Relaxed structures from a DFT study of a neutral P atom on Ge's site in Cl-covered Ge(001)-2×1

They can include metastable forms and reference structures, such as a clean host or a free molecule. Learned potentials proposed many of the starting structures, and made any amorphous part.

A slab (Cl8Ge111H16P), relaxed in r2SCAN+rVV10 with the first 32 atoms held:
136
Lattice="11.3144 0 0 0 11.3144 0 0 0 35" pbc="T T F"
H 3.415 0.586 6
H 9.072 0.586 6
H 5.071 2.242 6
H 10.728 2.242 6
H 0.586 3.415 6
H 6.244 3.415 6
H 2.242 5.071 6
H 7.899 5.071 6
H 3.415 6.244 6
H 9.072 6.244 6
H 5.071 7.899 6
H 10.728 7.899 6
H 0.586 9.072 6
H 6.244 9.072 6
H 2.242 10.728 6
H 7.899 10.728 6
Ge 4.243 1.414 7
Ge 9.9 1.414 7
Ge 1.414 4.243 7
Ge 7.072 4.243 7
Ge 4.243 7.072 7
Ge 9.9 7.072 7
Ge 1.414 9.9 7
Ge 7.072 9.9 7
Ge 0 0 8.414
Ge 5.657 0 8.414
Ge 2.829 2.829 8.414
Ge 8.486 2.829 8.414
Ge 0 5.657 8.414
Ge 5.657 5.657 8.414
Ge 2.829 8.486 8.414
Ge 8.486 8.486 8.414
Ge 1.415 1.414 9.82
Ge 7.072 1.413 9.824
Ge 4.242 4.243 9.824
Ge 9.903 4.24 9.822
Ge 1.413 7.071 9.823
Ge 7.069 7.074 9.822
Ge 4.243 9.9 9.82
Ge 9.9 9.899 9.823
Ge 0.004 2.825 11.235
Ge 5.652 2.823 11.233
Ge 2.819 5.651 11.237
Ge 8.481 5.652 11.224
Ge 5.653 8.489 11.235
Ge 11.309 8.48 11.234
Ge 2.825 11.31 11.229
Ge 8.48 11.305 11.237
Ge 4.237 1.408 12.644
Ge 9.902 1.406 12.64
Ge 7.069 4.24 12.64
Ge 4.235 7.073 12.641
Ge 9.89 7.061 12.641
Ge 1.411 9.896 12.642
Ge 1.412 4.235 12.663
Ge 7.064 9.897 12.662
Ge 8.485 2.821 14.045
Ge 5.65 5.656 14.045
Ge 2.828 2.807 14.071
Ge 11.286 5.643 14.062
Ge 2.821 8.483 14.057
Ge 8.472 8.458 14.062
Ge 5.636 11.313 14.071
Ge 11.312 11.306 14.057
Ge 1.407 1.4 15.488
Ge 7.081 1.414 15.467
Ge 9.886 4.21 15.493
Ge 4.243 4.253 15.467
Ge 1.396 7.061 15.451
Ge 7.039 7.057 15.493
Ge 4.229 9.893 15.488
Ge 9.89 9.881 15.451
Ge 5.66 2.831 16.886
Ge 11.303 2.804 16.911
Ge 2.797 5.64 16.857
Ge 8.446 5.617 16.916
Ge 5.633 8.474 16.911
Ge 11.285 8.457 16.857
Ge 2.816 11.301 16.91
Ge 8.469 11.283 16.857
Ge 4.248 1.419 18.326
Ge 9.856 1.372 18.286
Ge 1.412 4.239 18.303
P 7.037 4.207 18.307
Ge 4.201 7.027 18.286
Ge 9.888 7.059 18.32
Ge 1.372 9.857 18.304
Ge 7.069 9.897 18.303
Ge 2.816 2.823 19.722
Ge 8.406 2.771 19.69
Ge 5.601 5.577 19.69
Ge 0.003 5.654 19.72
Ge 2.765 8.414 19.715
Ge 8.483 8.488 19.72
Ge 5.652 11.301 19.722
Ge 11.243 11.251 19.715
Ge 1.372 1.373 21.042
Ge 9.85 4.222 21.03
Ge 7.051 7.021 21.03
Ge 4.202 9.858 21.042
Ge 7.018 1.386 21.216
Ge 4.216 4.189 21.216
Ge 1.381 7.039 21.222
Ge 9.868 9.867 21.222
Ge 11.25 2.778 22.407
Ge 8.442 5.613 22.433
Ge 5.607 8.421 22.407
Ge 2.783 11.269 22.422
Ge 5.615 2.786 22.68
Ge 2.793 5.615 22.654
Ge 11.272 8.443 22.669
Ge 8.445 11.279 22.655
Ge 4.132 1.303 23.975
Ge 9.916 1.435 23.976
Ge 1.302 4.134 23.951
Ge 7.094 4.264 23.987
Ge 9.796 6.966 23.978
Ge 4.265 7.086 23.975
Ge 6.963 9.787 23.952
Ge 1.434 9.919 23.975
Ge 0.475 0.476 25.229
Ge 2.254 2.262 25.216
Ge 8.968 3.306 25.242
Ge 10.753 5.09 25.224
Ge 6.135 6.138 25.242
Ge 7.919 7.923 25.224
Ge 3.305 8.96 25.228
Ge 5.091 10.739 25.215
Cl 2.778 2.809 27.229
Cl 11.291 5.621 27.238
Cl 2.778 8.423 27.243
Cl 8.451 8.461 27.238
Cl 5.638 11.264 27.228
Cl 11.254 11.264 27.245
Cl 8.436 2.772 27.257
Cl 5.601 5.606 27.257

A slab (Cl8Ge111H16P, net moment 0.8 μB), relaxed in r2SCAN+rVV10 with the first 32 atoms held:
136
Lattice="11.3144 0 0 0 11.3144 0 0 0 35" pbc="T T F"
H 3.415 0.586 6
H 9.072 0.586 6
H 5.071 2.242 6
H 10.728 2.242 6
H 0.586 3.415 6
H 6.244 3.415 6
H 2.242 5.071 6
H 7.899 5.071 6
H 3.415 6.244 6
H 9.072 6.244 6
H 5.071 7.899 6
H 10.728 7.899 6
H 0.586 9.072 6
H 6.244 9.072 6
H 2.242 10.728 6
H 7.899 10.728 6
Ge 4.243 1.414 7
Ge 9.9 1.414 7
Ge 1.414 4.243 7
Ge 7.072 4.243 7
Ge 4.243 7.072 7
Ge 9.9 7.072 7
Ge 1.414 9.9 7
Ge 7.072 9.9 7
Ge 0 0 8.414
Ge 5.657 0 8.414
Ge 2.829 2.829 8.414
Ge 8.486 2.829 8.414
Ge 0 5.657 8.414
Ge 5.657 5.657 8.414
Ge 2.829 8.486 8.414
Ge 8.486 8.486 8.414
Ge 1.415 1.414 9.818
Ge 7.074 1.421 9.827
Ge 4.244 4.243 9.818
Ge 9.891 4.243 9.824
Ge 1.421 7.073 9.827
Ge 7.072 7.072 9.814
Ge 4.244 9.891 9.824
Ge 9.901 9.901 9.823
Ge 2.832 0 11.223
Ge 8.493 0.009 11.234
Ge 0.001 2.832 11.223
Ge 5.646 2.837 11.242
Ge 2.837 5.646 11.241
Ge 8.483 5.678 11.237
Ge 0.009 8.492 11.234
Ge 5.678 8.482 11.236
Ge 4.243 1.407 12.641
Ge 9.903 1.431 12.64
Ge 1.407 4.242 12.642
Ge 9.91 7.077 12.644
Ge 1.431 9.903 12.64
Ge 7.077 9.909 12.643
Ge 7.065 4.26 12.661
Ge 4.261 7.065 12.66
Ge 2.839 2.838 14.039
P 5.676 5.676 14.044
Ge 8.489 8.489 14.045
Ge 0.021 0.021 14.053
Ge 5.663 0.004 14.058
Ge 8.502 2.852 14.074
Ge 0.005 5.662 14.059
Ge 2.853 8.502 14.074
Ge 4.273 4.273 15.419
Ge 9.911 9.911 15.447
Ge 1.433 1.432 15.491
Ge 7.089 1.419 15.451
Ge 9.921 4.254 15.497
Ge 1.419 7.089 15.452
Ge 7.071 7.07 15.471
Ge 4.255 9.92 15.497
Ge 5.695 2.861 16.84
Ge 2.861 5.695 16.84
Ge 2.843 0.023 16.916
Ge 8.51 0.014 16.854
Ge 0.023 2.842 16.917
Ge 8.495 5.66 16.909
Ge 0.014 8.51 16.854
Ge 5.661 8.495 16.909
Ge 9.899 1.409 18.299
Ge 4.282 1.472 18.282
Ge 7.07 4.24 18.308
Ge 1.473 4.281 18.282
Ge 4.24 7.07 18.308
Ge 9.931 7.118 18.286
Ge 1.41 9.899 18.299
Ge 7.118 9.93 18.286
Ge 5.715 0.06 19.691
Ge 8.482 2.817 19.715
Ge 2.887 2.886 19.71
Ge 5.649 5.649 19.719
Ge 0.061 5.715 19.691
Ge 2.818 8.482 19.715
Ge 8.54 8.54 19.711
Ge 11.306 11.306 19.715
Ge 1.44 1.44 21.03
Ge 9.933 4.269 21.021
Ge 7.097 7.097 21.034
Ge 4.269 9.933 21.021
Ge 7.095 1.434 21.212
Ge 4.266 4.266 21.22
Ge 1.435 7.094 21.212
Ge 9.924 9.924 21.217
Ge 2.858 0.029 22.41
Ge 0.028 2.857 22.41
Ge 8.519 5.683 22.407
Ge 5.683 8.519 22.407
Ge 8.512 0.028 22.665
Ge 5.686 2.852 22.665
Ge 2.853 5.686 22.665
Ge 0.028 8.512 22.665
Ge 4.203 1.374 23.966
Ge 9.996 1.509 23.963
Ge 1.375 4.202 23.965
Ge 7.169 4.337 23.961
Ge 9.861 7.031 23.964
Ge 4.338 7.169 23.961
Ge 7.032 9.861 23.964
Ge 1.51 9.995 23.963
Ge 0.554 0.554 25.218
Ge 2.332 2.332 25.222
Ge 9.04 3.382 25.218
Ge 10.818 5.16 25.22
Ge 6.213 6.212 25.213
Ge 7.99 7.989 25.219
Ge 3.382 9.039 25.218
Ge 5.161 10.818 25.22
Cl 0.023 0.023 27.233
Cl 5.693 0.036 27.235
Cl 2.864 2.864 27.236
Cl 8.511 2.851 27.233
Cl 0.037 5.693 27.234
Cl 5.678 5.678 27.226
Cl 2.85 8.509 27.232
Cl 8.523 8.522 27.233

A slab (Cl7Ge111H16P), relaxed in r2SCAN+rVV10 with the first 32 atoms held:
135
Lattice="11.3144 0 0 0 11.3144 0 0 0 35" pbc="T T F"
H 3.415 0.586 6
H 9.072 0.586 6
H 5.071 2.242 6
H 10.728 2.242 6
H 0.586 3.415 6
H 6.244 3.415 6
H 2.242 5.071 6
H 7.899 5.071 6
H 3.415 6.244 6
H 9.072 6.244 6
H 5.071 7.899 6
H 10.728 7.899 6
H 0.586 9.072 6
H 6.244 9.072 6
H 2.242 10.728 6
H 7.899 10.728 6
Ge 4.243 1.414 7
Ge 9.9 1.414 7
Ge 1.414 4.243 7
Ge 7.072 4.243 7
Ge 4.243 7.072 7
Ge 9.9 7.072 7
Ge 1.414 9.9 7
Ge 7.072 9.9 7
Ge 0 0 8.414
Ge 5.657 0 8.414
Ge 2.829 2.829 8.414
Ge 8.486 2.829 8.414
Ge 0 5.657 8.414
Ge 5.657 5.657 8.414
Ge 2.829 8.486 8.414
Ge 8.486 8.486 8.414
Ge 1.414 1.414 9.818
Ge 7.071 1.414 9.825
Ge 4.243 4.243 9.824
Ge 9.9 4.243 9.817
Ge 1.415 7.071 9.825
Ge 7.072 7.071 9.817
Ge 4.243 9.9 9.818
Ge 9.9 9.9 9.824
Ge 2.828 0 11.225
Ge 8.486 -0.001 11.238
Ge 0 2.828 11.225
Ge 5.657 2.829 11.239
Ge 2.829 5.657 11.239
Ge 8.486 5.657 11.224
Ge 0 8.485 11.238
Ge 5.657 8.485 11.224
Ge 4.237 1.409 12.644
Ge 9.905 1.419 12.644
Ge 1.409 4.237 12.644
Ge 7.077 4.25 12.644
Ge 4.25 7.076 12.644
Ge 9.894 7.065 12.644
Ge 1.419 9.905 12.644
Ge 7.066 9.894 12.643
Ge 0.008 0.007 14.057
Ge 2.821 2.821 14.057
Ge 8.492 2.837 14.054
Ge 11.307 5.649 14.055
Ge 5.668 5.667 14.06
Ge 2.837 8.492 14.055
Ge 8.476 8.476 14.056
Ge 5.649 11.306 14.055
Ge 7.07 1.415 15.444
Ge 4.244 4.244 15.446
Ge 1.416 7.069 15.444
Ge 9.899 9.898 15.443
Ge 1.414 1.414 15.494
Ge 9.899 4.242 15.49
Ge 7.074 7.073 15.501
Ge 4.242 9.899 15.49
Ge 8.484 0.001 16.843
Ge 5.656 2.829 16.849
Ge 2.829 5.656 16.849
Ge 0.001 8.484 16.843
Ge 11.312 2.829 16.914
Ge 8.491 5.654 16.92
Ge 5.654 8.491 16.92
Ge 2.829 11.311 16.914
Ge 4.264 1.44 18.294
Ge 9.874 1.385 18.292
Ge 7.048 4.214 18.297
Ge 1.44 4.264 18.294
Ge 4.214 7.048 18.297
Ge 9.938 7.092 18.297
Ge 1.385 9.874 18.292
Ge 7.092 9.938 18.296
Ge 5.689 0.05 19.719
Ge 8.453 2.784 19.71
Ge 2.852 2.851 19.708
Ge 5.622 5.622 19.703
Ge 0.05 5.689 19.72
Ge 2.784 8.453 19.71
Ge 8.526 8.526 19.688
Ge 11.283 11.283 19.708
Ge 1.408 1.408 21.038
Ge 9.912 4.226 21.012
Ge 7.081 7.081 20.993
Ge 4.226 9.912 21.012
Ge 7.071 1.425 21.247
Ge 4.234 4.234 21.203
Ge 1.425 7.071 21.247
Ge 9.9 9.9 21.21
Ge 11.308 2.823 22.419
Ge 8.5 5.663 22.356
Ge 5.663 8.5 22.356
Ge 2.823 11.308 22.419
Ge 5.646 2.86 22.687
Ge 2.86 5.646 22.687
Ge 11.298 8.489 22.677
Ge 8.489 11.298 22.677
Ge 7.087 4.45 23.937
Ge 9.805 6.983 23.947
Ge 4.45 7.086 23.937
Ge 6.983 9.805 23.948
Ge 4.172 1.347 23.971
Ge 9.942 1.493 23.982
Ge 1.347 4.171 23.971
Ge 1.494 9.941 23.982
Ge 7.822 7.822 25.14
Ge 0.514 0.514 25.234
Ge 2.297 2.297 25.227
Ge 8.942 3.399 25.199
Ge 10.775 5.127 25.207
Ge 3.4 8.942 25.199
Ge 5.127 10.775 25.207
P 6.113 6.113 25.321
Cl 2.842 2.842 27.237
Cl 8.402 2.897 27.222
Cl 11.3 5.675 27.22
Cl 8.3 8.3 27.19
Cl 2.897 8.402 27.222
Cl 5.675 11.299 27.22
Cl 11.297 11.297 27.25
